Relaxed structures from a DFT study of the reaction O-H* + AlH3(NEtMe2) → O-AlH2(NEtMe2)* + H2 (first ligand exchange) on hydroxylated α-Al2O3(0001), with 15.3 bridging OH per nm²

They can include metastable forms and reference structures, such as a clean host or a free molecule. Learned potentials proposed many of the starting structures, and made any amorphous part.

A slab (Al50C4H35NO84), relaxed in r2SCAN+rVV10 with the first 35 atoms held:
174
Lattice="12.5758 0 0 -6.2879 10.891 0 0 0 25" pbc="T T F"
Al 0.001 0 6
Al 8.085 1.556 6
Al 3.594 3.112 6
Al -0.897 4.668 6
Al 7.187 6.224 6
Al 2.696 7.78 6
Al -1.796 9.335 6
O 11.002 0.59 6.137
O 1.299 1.069 6.137
O 3.871 1.453 6.137
O 6.511 2.146 6.137
O 9.383 2.625 6.137
O -0.621 3.009 6.137
O 2.019 3.702 6.137
O 4.892 4.181 6.137
O 7.464 4.565 6.137
O -2.472 5.258 6.137
O 0.401 5.737 6.137
O 2.972 6.121 6.137
O 5.612 6.814 6.137
O -4.091 7.293 6.137
O -1.519 7.677 6.137
O 1.121 8.369 6.137
O 3.994 8.848 6.137
O 6.565 9.233 6.137
O -3.37 9.925 6.137
O -0.498 10.404 6.137
O 2.074 10.789 6.137
Al 5.391 1.038 7.002
Al 0.899 2.594 7.002
Al 8.984 4.149 7.002
Al 4.492 5.705 7.002
Al 0.001 7.261 7.002
Al -4.491 8.817 7.002
Al 3.594 10.373 7.002
Al 2.695 0.519 7.28
Al 10.78 2.075 7.282
Al 6.289 3.631 7.28
Al 1.797 5.186 7.281
Al -2.694 6.742 7.282
Al 5.392 8.298 7.28
Al 0.898 9.855 7.28
O 4.272 0.066 8.276
O 6.789 0.559 8.277
O 9.595 0.93 8.281
O -0.215 1.622 8.279
O 2.297 2.116 8.277
O 5.105 2.49 8.277
O 7.87 3.176 8.28
O 10.382 3.669 8.281
O 0.615 4.046 8.28
O 3.378 4.734 8.279
O 5.891 5.227 8.277
O 8.701 5.599 8.279
O -1.113 6.288 8.282
O 1.398 6.786 8.281
O 4.21 7.158 8.279
O 6.971 7.844 8.28
O -3.092 8.338 8.276
O -0.281 8.711 8.281
O 2.479 9.399 8.279
O 4.991 9.892 8.278
O -4.776 10.267 8.278
Al 0.001 -0.001 9.15
Al 2.7 7.779 9.141
Al -1.8 9.335 9.147
Al 8.083 1.555 9.156
Al 3.592 3.112 9.151
Al -0.896 4.667 9.156
Al 7.191 6.22 9.152
Al 5.384 1.045 9.605
Al 0.896 2.594 9.613
Al 8.983 4.144 9.615
Al 4.493 5.704 9.611
Al -0.002 7.262 9.615
Al -4.496 8.815 9.612
Al 3.594 10.376 9.609
O -0.699 10.299 10.445
O 8.353 0.099 10.468
O 11.193 0.48 10.458
O 1.116 0.963 10.463
O 3.869 1.678 10.462
O 6.697 2.032 10.462
O 9.196 2.509 10.469
O -0.62 3.234 10.468
O 2.203 3.59 10.468
O 4.707 4.075 10.464
O 7.465 4.786 10.464
O -2.286 5.144 10.47
O 0.217 5.636 10.472
O 2.964 6.341 10.451
O 5.8 6.7 10.465
O 8.302 7.186 10.465
O -1.521 7.898 10.462
O 1.314 8.271 10.484
O 3.801 8.747 10.478
O 6.563 9.454 10.464
O -3.19 9.809 10.466
Al 2.697 0.516 11.385
Al 10.784 2.072 11.398
Al 6.294 3.626 11.386
Al 1.797 5.181 11.397
Al -2.692 6.739 11.388
Al 5.403 8.292 11.4
Al 0.86 9.864 11.359
Al 12.559 0.02 11.718
Al 8.069 1.57 11.737
Al 3.572 3.132 11.72
Al -0.919 4.685 11.732
Al 7.168 6.242 11.723
Al 2.69 7.771 11.697
Al -1.82 9.351 11.721
O 9.616 1.097 12.536
O 4.228 7.309 12.539
O 6.926 0.433 12.561
H 4.819 0.607 12.627
O -0.417 1.537 12.628
O 2.447 1.998 12.608
O 5.112 2.655 12.57
O 7.658 3.091 12.63
O -2.052 3.557 12.601
O 0.624 4.217 12.575
O 3.171 4.653 12.624
O 6.044 5.108 12.61
H 3.922 5.271 12.649
O 8.709 5.768 12.57
O -1.316 6.212 12.632
O 1.556 6.683 12.608
H -0.564 6.828 12.646
O 6.769 7.764 12.628
O -2.935 8.221 12.616
O -0.264 8.893 12.553
O 5.125 9.787 12.585
H 3.112 9.941 12.556
O -4.767 10.431 12.565
O -2.217 10.878 12.619
H 0.334 2.152 12.658
H 8.421 3.692 12.66
H 7.517 8.384 12.656
O 2.361 9.325 12.715
H 2.844 1.712 13.434
H -1.727 3.247 13.449
H 6.446 4.823 13.434
H -2.528 7.936 13.438
H 7.046 0.201 13.488
H 9.809 1.007 13.471
H 5.269 2.938 13.47
H 0.794 4.479 13.479
H 8.873 6.035 13.473
H 1.938 6.469 13.466
H 4.311 7.475 13.48
H -0.095 9.172 13.467
H 5.412 9.546 13.469
H -4.606 10.686 13.473
Al 2.285 9.285 14.707
H 2.841 7.763 14.83
H 0.715 9.723 14.753
H 3.308 10.524 14.916
H 0.177 7.493 15.692
C 0.133 7.598 16.776
N 2.133 9.145 16.928
H -0.591 8.378 17.012
H 4.071 8.352 17.002
H 8.193 0.323 17.091
H 2.189 7.081 17.066
H 0.389 10.315 17.056
H -0.242 6.662 17.193
H 3.978 10.113 17.169
C 1.504 7.877 17.364
C 3.507 9.172 17.447
C 1.406 10.311 17.441
H 1.454 7.876 18.464
H 3.515 9.064 18.54
H 1.385 10.311 18.539

A slab (Al50C4H35NO84), relaxed in r2SCAN+rVV10 with the first 35 atoms held:
174
Lattice="12.5758 0 0 -6.2879 10.891 0 0 0 25" pbc="T T F"
Al 0.001 0 6
Al 8.085 1.556 6
Al 3.594 3.112 6
Al -0.897 4.668 6
Al 7.187 6.224 6
Al 2.696 7.78 6
Al -1.796 9.335 6
O 11.002 0.59 6.137
O 1.299 1.069 6.137
O 3.871 1.453 6.137
O 6.511 2.146 6.137
O 9.383 2.625 6.137
O -0.621 3.009 6.137
O 2.019 3.702 6.137
O 4.892 4.181 6.137
O 7.464 4.565 6.137
O -2.472 5.258 6.137
O 0.401 5.737 6.137
O 2.972 6.121 6.137
O 5.612 6.814 6.137
O -4.091 7.293 6.137
O -1.519 7.677 6.137
O 1.121 8.369 6.137
O 3.994 8.848 6.137
O 6.565 9.233 6.137
O -3.37 9.925 6.137
O -0.498 10.404 6.137
O 2.074 10.789 6.137
Al 5.391 1.038 7.002
Al 0.899 2.594 7.002
Al 8.984 4.149 7.002
Al 4.492 5.705 7.002
Al 0.001 7.261 7.002
Al -4.491 8.817 7.002
Al 3.594 10.373 7.002
Al 2.695 0.518 7.281
Al 10.78 2.075 7.282
Al 6.29 3.631 7.28
Al 1.796 5.187 7.28
Al -2.694 6.742 7.281
Al 5.391 8.299 7.281
Al 0.899 9.854 7.28
O 4.276 0.066 8.279
O 6.789 0.559 8.277
O 9.599 0.932 8.278
O -0.215 1.621 8.279
O 2.297 2.119 8.281
O 5.108 2.49 8.278
O 7.868 3.176 8.28
O 10.381 3.671 8.276
O 0.618 4.045 8.283
O 3.377 4.733 8.278
O 5.889 5.225 8.279
O 8.698 5.6 8.279
O -1.116 6.288 8.28
O 1.399 6.781 8.278
O 4.206 7.154 8.28
O 6.97 7.845 8.28
O -3.093 8.339 8.278
O -0.284 8.712 8.277
O 2.479 9.4 8.278
O 4.993 9.893 8.278
O -4.774 10.269 8.279
Al 3.598 3.113 9.139
Al 0.002 0 9.151
Al 8.088 1.554 9.152
Al -0.902 4.665 9.153
Al 7.187 6.222 9.153
Al 2.694 7.779 9.15
Al -1.796 9.334 9.151
Al 5.393 1.035 9.609
Al 0.897 2.599 9.616
Al 8.978 4.149 9.613
Al 4.492 5.708 9.609
Al -0.006 7.265 9.609
Al -4.494 8.815 9.612
Al 3.592 10.37 9.612
O 8.362 0.119 10.462
O 11.187 0.475 10.467
O 1.114 0.967 10.466
O 3.866 1.672 10.452
O 6.695 2.032 10.466
O 9.198 2.519 10.465
O -0.628 3.23 10.456
O 2.218 3.603 10.482
O 4.7 4.08 10.474
O 7.459 4.786 10.465
O -2.29 5.142 10.47
O 0.204 5.633 10.461
O 2.968 6.324 10.471
O 5.8 6.703 10.462
O 8.3 7.186 10.466
O -1.521 7.901 10.462
O 1.308 8.257 10.459
O 3.807 8.736 10.462
O 6.566 9.456 10.464
O -3.187 9.812 10.468
O -0.683 10.298 10.465
Al 2.694 0.511 11.384
Al 10.782 2.072 11.385
Al 6.296 3.623 11.402
Al 1.765 5.199 11.379
Al -2.692 6.74 11.387
Al 5.394 8.294 11.393
Al 0.903 9.851 11.387
Al 12.552 0.015 11.724
Al 8.065 1.576 11.724
Al 3.593 3.101 11.693
Al -0.92 4.683 11.733
Al 7.167 6.24 11.725
Al 2.677 7.798 11.721
Al -1.816 9.357 11.724
O 0.639 4.223 12.532
O 4.222 7.314 12.539
O 6.94 0.441 12.604
O 9.607 1.098 12.567
O -0.42 1.539 12.626
O 2.45 2.012 12.6
H 0.34 2.145 12.633
O 5.118 2.648 12.56
O 7.666 3.097 12.625
O -2.036 3.549 12.618
O 6.02 5.117 12.587
H 3.998 5.274 12.574
O 8.708 5.763 12.565
O -1.323 6.21 12.625
O 1.551 6.665 12.584
H -0.562 6.815 12.648
O 6.768 7.761 12.63
O -2.942 8.224 12.61
O -0.276 8.879 12.567
O 2.272 9.316 12.625
O 5.138 9.776 12.604
O -4.767 10.44 12.568
O -2.221 10.881 12.625
H 4.816 0.61 12.654
H 8.412 3.719 12.654
O 3.25 4.649 12.722
H 7.524 8.371 12.653
H 3.027 9.928 12.655
H 7.322 0.167 13.441
H 2.816 1.726 13.441
H -1.636 3.262 13.443
H -2.544 7.932 13.433
H 5.505 9.478 13.439
H 9.771 1.362 13.471
H 5.188 2.954 13.474
H 0.885 4.188 13.468
H 6.28 4.853 13.473
H 8.873 6.004 13.476
H 1.846 6.492 13.487
H 4.343 7.422 13.483
H -0.103 9.136 13.472
H -4.601 10.691 13.476
Al 3.18 4.594 14.722
H 1.772 3.792 14.795
H 4.623 3.864 14.848
H 3.109 6.208 14.863
H 3.668 1.934 15.976
H 1.074 5.145 16.896
N 3.078 4.534 16.956
H 2.251 6.462 17.021
C 3.669 2.071 17.057
H 1.729 2.972 17.117
H 4.543 6.013 17.116
H 5.163 4.364 17.17
H 4.699 2.245 17.369
C 2.01 5.457 17.361
H 3.335 1.142 17.522
C 2.736 3.189 17.477
C 4.354 5.011 17.5
H 1.888 5.457 18.452
H 2.689 3.247 18.576
H 4.33 5.043 18.597

A slab (Al50C4H35NO84), relaxed in r2SCAN+rVV10 with the first 35 atoms held:
174
Lattice="12.5758 0 0 -6.2879 10.891 0 0 0 25" pbc="T T F"
Al 0.001 0 6
Al 8.085 1.556 6
Al 3.594 3.112 6
Al -0.897 4.668 6
Al 7.187 6.224 6
Al 2.696 7.78 6
Al -1.796 9.335 6
O 11.002 0.59 6.137
O 1.299 1.069 6.137
O 3.871 1.453 6.137
O 6.511 2.146 6.137
O 9.383 2.625 6.137
O -0.621 3.009 6.137
O 2.019 3.702 6.137
O 4.892 4.181 6.137
O 7.464 4.565 6.137
O -2.472 5.258 6.137
O 0.401 5.737 6.137
O 2.972 6.121 6.137
O 5.612 6.814 6.137
O -4.091 7.293 6.137
O -1.519 7.677 6.137
O 1.121 8.369 6.137
O 3.994 8.848 6.137
O 6.565 9.233 6.137
O -3.37 9.925 6.137
O -0.498 10.404 6.137
O 2.074 10.789 6.137
Al 5.391 1.038 7.002
Al 0.899 2.594 7.002
Al 8.984 4.149 7.002
Al 4.492 5.705 7.002
Al 0.001 7.261 7.002
Al -4.491 8.817 7.002
Al 3.594 10.373 7.002
Al 2.695 0.519 7.28
Al 10.78 2.075 7.282
Al 6.289 3.631 7.281
Al 1.797 5.186 7.281
Al -2.694 6.742 7.282
Al 5.392 8.298 7.28
Al 0.898 9.855 7.28
O 4.272 0.066 8.276
O 6.789 0.559 8.277
O 9.595 0.93 8.281
O -0.215 1.622 8.278
O 2.297 2.116 8.277
O 5.105 2.49 8.278
O 7.869 3.176 8.28
O 10.382 3.669 8.281
O 0.615 4.046 8.28
O 3.378 4.734 8.279
O 5.891 5.226 8.277
O 8.701 5.599 8.278
O -1.113 6.289 8.281
O 1.399 6.786 8.282
O 4.21 7.158 8.28
O 6.971 7.843 8.28
O -3.092 8.338 8.276
O -0.281 8.712 8.281
O 2.479 9.399 8.28
O 4.991 9.892 8.278
O -4.776 10.267 8.277
Al 0.001 -0.001 9.149
Al 2.7 7.78 9.142
Al -1.799 9.334 9.147
Al 8.083 1.555 9.156
Al 3.593 3.112 9.15
Al -0.896 4.667 9.156
Al 7.19 6.22 9.152
Al 5.384 1.045 9.605
Al 0.896 2.594 9.612
Al 8.983 4.144 9.615
Al 4.493 5.704 9.611
Al -0.001 7.262 9.615
Al -4.496 8.815 9.612
Al 3.594 10.376 9.609
O -0.7 10.299 10.446
O 8.353 0.099 10.468
O 11.194 0.481 10.455
O 1.116 0.963 10.463
O 3.869 1.678 10.462
O 6.697 2.032 10.462
O 9.195 2.509 10.469
O -0.62 3.233 10.467
O 2.203 3.59 10.468
O 4.707 4.075 10.464
O 7.465 4.786 10.464
O -2.286 5.144 10.469
O 0.216 5.634 10.471
O 2.964 6.341 10.453
O 5.8 6.7 10.465
O 8.302 7.186 10.466
O -1.52 7.899 10.463
O 1.313 8.272 10.484
O 3.8 8.746 10.479
O 6.563 9.454 10.463
O -3.19 9.809 10.467
Al 2.697 0.516 11.385
Al 10.785 2.072 11.396
Al 6.293 3.626 11.386
Al 1.796 5.18 11.399
Al -2.691 6.739 11.388
Al 5.402 8.293 11.4
Al 0.86 9.865 11.358
Al 12.56 0.02 11.716
Al 8.069 1.57 11.738
Al 3.572 3.131 11.72
Al -0.919 4.685 11.732
Al 7.168 6.243 11.723
Al 2.688 7.769 11.699
Al -1.82 9.351 11.721
O 9.617 1.1 12.535
O 4.226 7.31 12.542
O 6.927 0.433 12.56
H 4.819 0.608 12.627
O -0.418 1.536 12.628
O 2.448 1.997 12.608
O 5.112 2.655 12.571
O 7.658 3.092 12.631
O -2.052 3.557 12.6
O 0.623 4.215 12.575
O 3.17 4.651 12.624
O 6.045 5.108 12.611
O 8.708 5.769 12.571
O -1.317 6.211 12.63
O 1.548 6.682 12.599
H -0.562 6.824 12.647
O 6.766 7.764 12.628
O -2.934 8.22 12.617
O -0.264 8.896 12.557
O 5.121 9.789 12.575
H 3.117 9.931 12.556
O -4.768 10.43 12.564
O -2.217 10.878 12.62
H 0.334 2.152 12.659
H 8.422 3.693 12.66
H 3.918 5.27 12.651
H 7.512 8.386 12.66
O 2.362 9.322 12.719
H 2.844 1.71 13.434
H -1.726 3.247 13.447
H 6.451 4.82 13.432
H -2.522 7.933 13.436
H 7.046 0.196 13.487
H 9.827 0.992 13.465
H 5.267 2.942 13.47
H 0.797 4.475 13.479
H 8.87 6.04 13.473
H 1.898 6.492 13.476
H 4.335 7.461 13.483
H -0.107 9.178 13.47
H 5.374 9.569 13.474
H -4.609 10.685 13.472
Al 2.3 9.3 14.708
H 0.74 9.785 14.778
H 2.707 7.738 14.873
H 3.44 10.442 14.862
H 7.241 0.112 16.793
H 1.314 7.423 16.87
N 2.166 9.328 16.929
H 8.957 0.445 16.954
H 3.687 7.904 17.036
H 0.152 8.758 16.956
H 4.232 9.586 17.142
C 1.11 8.393 17.326
C 1.856 10.716 17.338
C 3.46 8.884 17.456
H 1.057 8.268 18.414
H 3.456 8.809 18.549
C 7.954 0.065 18.829
H 7.763 1.126 18.996
H 0.814 10.404 19.229
H 2.551 10.688 19.408

A slab (Al50C4H35NO84), relaxed in r2SCAN+rVV10 with the first 35 atoms held:
174
Lattice="12.5758 0 0 -6.2879 10.891 0 0 0 25" pbc="T T F"
Al 0.001 0 6
Al 8.085 1.556 6
Al 3.594 3.112 6
Al -0.897 4.668 6
Al 7.187 6.224 6
Al 2.696 7.78 6
Al -1.796 9.335 6
O 11.002 0.59 6.137
O 1.299 1.069 6.137
O 3.871 1.453 6.137
O 6.511 2.146 6.137
O 9.383 2.625 6.137
O -0.621 3.009 6.137
O 2.019 3.702 6.137
O 4.892 4.181 6.137
O 7.464 4.565 6.137
O -2.472 5.258 6.137
O 0.401 5.737 6.137
O 2.972 6.121 6.137
O 5.612 6.814 6.137
O -4.091 7.293 6.137
O -1.519 7.677 6.137
O 1.121 8.369 6.137
O 3.994 8.848 6.137
O 6.565 9.233 6.137
O -3.37 9.925 6.137
O -0.498 10.404 6.137
O 2.074 10.788 6.137
Al 5.39 1.038 7.002
Al 0.899 2.594 7.002
Al 8.984 4.149 7.002
Al 4.492 5.705 7.002
Al 0.001 7.261 7.002
Al -4.49 8.817 7.002
Al 3.594 10.373 7.002
Al 2.695 0.519 7.28
Al 10.78 2.075 7.282
Al 6.29 3.631 7.281
Al 1.797 5.186 7.281
Al -2.694 6.742 7.282
Al 5.392 8.299 7.28
Al 0.898 9.855 7.28
O 4.272 0.066 8.276
O 6.789 0.559 8.277
O 9.595 0.93 8.281
O -0.215 1.622 8.279
O 2.297 2.116 8.277
O 5.105 2.49 8.278
O 7.87 3.176 8.281
O 10.382 3.669 8.281
O 0.615 4.046 8.28
O 3.378 4.734 8.279
O 5.891 5.226 8.277
O 8.701 5.599 8.279
O -1.113 6.288 8.282
O 1.398 6.786 8.282
O 4.21 7.158 8.279
O 6.971 7.844 8.28
O -3.092 8.338 8.276
O -0.281 8.711 8.282
O 2.479 9.399 8.28
O 4.991 9.892 8.278
O -4.776 10.267 8.278
Al 2.7 7.779 9.141
Al -1.799 9.334 9.147
Al 0.001 -0.001 9.15
Al 8.083 1.555 9.156
Al 3.592 3.112 9.151
Al -0.896 4.666 9.156
Al 7.191 6.22 9.152
Al 5.384 1.045 9.605
Al 0.896 2.594 9.613
Al 8.983 4.144 9.615
Al 4.494 5.704 9.611
Al -0.001 7.262 9.615
Al -4.496 8.815 9.612
Al 3.594 10.376 9.609
O -0.699 10.299 10.445
O 8.353 0.1 10.468
O 11.192 0.479 10.458
O 1.115 0.963 10.464
O 3.869 1.678 10.462
O 6.697 2.033 10.462
O 9.196 2.509 10.469
O -0.62 3.234 10.468
O 2.203 3.59 10.468
O 4.707 4.076 10.465
O 7.465 4.786 10.464
O -2.286 5.143 10.47
O 0.216 5.635 10.472
O 2.964 6.341 10.452
O 5.8 6.7 10.465
O 8.302 7.186 10.466
O -1.521 7.898 10.462
O 1.314 8.271 10.485
O 3.801 8.747 10.478
O 6.563 9.454 10.464
O -3.19 9.809 10.467
Al 2.697 0.516 11.385
Al 10.784 2.072 11.397
Al 6.293 3.626 11.386
Al 1.797 5.181 11.397
Al -2.692 6.739 11.389
Al 5.402 8.292 11.401
Al 0.859 9.864 11.358
Al 12.559 0.019 11.718
Al 8.069 1.57 11.737
Al 3.572 3.131 11.721
Al -0.92 4.685 11.732
Al 7.168 6.242 11.723
Al 2.69 7.771 11.698
Al -1.82 9.351 11.722
O 9.616 1.095 12.536
O 4.228 7.309 12.539
O 6.926 0.433 12.561
H 4.82 0.607 12.627
O -0.418 1.536 12.628
O 2.447 1.998 12.608
O 5.112 2.655 12.571
O 7.658 3.091 12.631
O -2.052 3.556 12.602
O 0.624 4.216 12.575
O 3.171 4.653 12.624
O 6.045 5.107 12.61
H 3.921 5.271 12.649
O 8.709 5.768 12.571
O -1.316 6.211 12.632
O 1.555 6.682 12.608
H -0.563 6.827 12.646
O 6.769 7.764 12.628
O -2.935 8.22 12.617
O -0.264 8.892 12.552
O 5.125 9.786 12.586
H 3.112 9.943 12.558
O -4.767 10.43 12.565
O -2.217 10.878 12.619
H 0.334 2.152 12.657
H 8.421 3.693 12.66
H 7.517 8.383 12.657
O 2.362 9.325 12.716
H 2.845 1.709 13.433
H -1.723 3.246 13.448
H 6.447 4.822 13.434
H -2.525 7.935 13.438
H 7.048 0.198 13.487
H 9.808 1.024 13.473
H 5.27 2.937 13.471
H 0.796 4.473 13.48
H 8.871 6.039 13.474
H 1.938 6.467 13.466
H 4.309 7.476 13.48
H -0.095 9.173 13.466
H 5.413 9.544 13.469
H -4.606 10.685 13.473
Al 2.283 9.28 14.706
H 0.713 9.722 14.748
H 2.848 7.76 14.821
H 3.305 10.516 14.936
H 0.186 7.448 15.617
C 0.119 7.539 16.701
H -0.616 8.311 16.932
N 2.099 9.103 16.923
H 2.174 7.037 17.021
H 4.045 8.332 17.004
H 0.343 10.254 17.042
H 8.137 0.275 17.131
H -0.258 6.595 17.097
H 3.926 10.085 17.224
C 1.475 7.82 17.322
C 1.351 10.25 17.449
C 3.463 9.13 17.465
H 1.403 7.797 18.42
H 1.307 10.223 18.546
H 3.455 8.989 18.554

A slab (Al50C4H33NO84), relaxed in r2SCAN+rVV10 with the first 35 atoms held:
172
Lattice="12.5758 0 0 -6.2879 10.891 0 0 0 25" pbc="T T F"
Al 0.001 0 6
Al 8.085 1.556 6
Al 3.594 3.112 6
Al -0.897 4.668 6
Al 7.187 6.224 6
Al 2.696 7.78 6
Al -1.796 9.335 6
O 11.002 0.59 6.137
O 1.299 1.069 6.137
O 3.871 1.453 6.137
O 6.511 2.146 6.137
O 9.383 2.625 6.137
O -0.621 3.009 6.137
O 2.019 3.702 6.137
O 4.892 4.181 6.137
O 7.464 4.565 6.137
O -2.472 5.258 6.137
O 0.401 5.737 6.137
O 2.972 6.121 6.137
O 5.612 6.814 6.137
O -4.091 7.293 6.137
O -1.519 7.677 6.137
O 1.121 8.369 6.137
O 3.994 8.848 6.137
O 6.565 9.233 6.137
O -3.37 9.925 6.137
O -0.498 10.404 6.137
O 2.074 10.789 6.137
Al 5.391 1.038 7.002
Al 0.899 2.594 7.002
Al 8.984 4.149 7.002
Al 4.492 5.705 7.002
Al 0.001 7.261 7.002
Al -4.491 8.817 7.002
Al 3.594 10.373 7.002
Al 2.695 0.519 7.281
Al 10.78 2.074 7.28
Al 6.289 3.631 7.28
Al 1.797 5.189 7.282
Al -2.695 6.742 7.279
Al 5.389 8.299 7.282
Al 0.901 9.853 7.281
O 4.276 0.066 8.281
O 6.788 0.56 8.277
O 9.598 0.932 8.277
O -0.214 1.621 8.278
O 2.298 2.117 8.28
O 5.106 2.489 8.282
O 7.867 3.176 8.281
O 10.379 3.671 8.274
O 0.617 4.046 8.281
O 3.379 4.732 8.279
O 5.89 5.223 8.277
O 8.698 5.6 8.277
O -1.116 6.288 8.28
O 1.399 6.784 8.282
O 4.206 7.154 8.28
O 6.972 7.846 8.277
O -3.09 8.339 8.276
O -0.282 8.712 8.28
O 2.475 9.398 8.285
O 4.992 9.893 8.277
O -4.773 10.27 8.278
Al 8.089 1.552 9.15
Al 3.595 3.114 9.146
Al -0.902 4.663 9.147
Al 7.186 6.224 9.146
Al -1.795 9.334 9.147
Al 0 0 9.152
Al 2.698 7.779 9.172
Al 5.39 1.036 9.609
Al 0.898 2.597 9.614
Al 8.978 4.149 9.61
Al 4.49 5.711 9.61
Al -0.002 7.262 9.608
Al -4.494 8.818 9.609
Al 3.592 10.365 9.615
O -0.633 3.229 10.446
O 8.36 0.123 10.462
O 11.186 0.479 10.463
O 1.116 0.968 10.469
O 3.866 1.671 10.463
O 6.693 2.033 10.468
O 9.194 2.521 10.465
O 2.215 3.598 10.476
O 4.7 4.078 10.479
O 7.46 4.788 10.465
O -2.291 5.142 10.466
O 0.207 5.635 10.465
O 2.963 6.326 10.462
O 5.807 6.705 10.45
O 8.306 7.187 10.46
O -1.519 7.9 10.463
O 1.296 8.238 10.493
O 3.799 8.734 10.465
O 6.568 9.462 10.459
O -3.184 9.811 10.465
O -0.679 10.299 10.465
Al 2.695 0.506 11.391
Al 10.779 2.072 11.381
Al 6.293 3.627 11.383
Al 1.775 5.21 11.376
Al -2.691 6.735 11.383
Al 5.392 8.312 11.384
Al 0.911 9.848 11.383
Al 12.557 0.026 11.727
Al 8.062 1.58 11.722
Al 3.569 3.098 11.71
Al -0.915 4.676 11.719
Al 7.167 6.254 11.71
Al -1.815 9.348 11.711
Al 2.659 7.752 11.778
O 0.639 4.186 12.514
O 4.258 7.386 12.526
O 6.947 0.442 12.622
H 4.821 0.599 12.642
O 9.601 1.11 12.569
O -0.421 1.551 12.62
O 2.445 1.999 12.613
H 0.327 2.172 12.624
O 5.117 2.649 12.558
O 7.652 3.106 12.626
O -2.04 3.555 12.612
H 4.109 5.132 12.567
O 6.004 5.133 12.587
O 8.7 5.764 12.567
O -1.311 6.206 12.613
H -0.548 6.809 12.621
O 6.775 7.771 12.618
O -2.939 8.218 12.606
H 7.528 8.384 12.649
O -0.281 8.89 12.597
O 2.279 9.326 12.606
O 5.133 9.804 12.59
H 3.063 9.903 12.62
O -4.764 10.434 12.566
O -2.214 10.869 12.625
H 8.4 3.726 12.655
O 3.26 4.649 12.68
O 1.689 6.576 12.741
H 7.392 0.153 13.424
H -1.641 3.268 13.436
H 4.515 7.065 13.395
H -2.542 7.937 13.434
H 5.431 9.473 13.439
H 9.777 1.375 13.471
H 2.805 1.735 13.462
H 5.297 2.855 13.475
H 0.827 4.241 13.469
H 6.32 4.886 13.459
H 8.852 6.037 13.472
H -0.215 9.31 13.456
H -4.602 10.673 13.478
Al 2.428 5.763 14.148
H 1.443 8.737 14.571
H -0.303 7.185 14.651
H 1.621 4.513 14.815
H 3.891 6.074 14.779
H 3.855 8.383 15.06
H -0.168 5.728 15.638
C 0.054 6.793 15.6
C 1.758 8.456 15.575
H 3.257 9.965 15.55
N 1.51 6.994 15.688
C 3.197 8.895 15.759
H 1.117 8.965 16.312
H -0.454 7.304 16.429
H 3.564 8.73 16.773
C 1.98 6.478 16.981
H 3.065 6.541 17.032
H 1.69 5.432 17.065
H 1.535 7.046 17.808
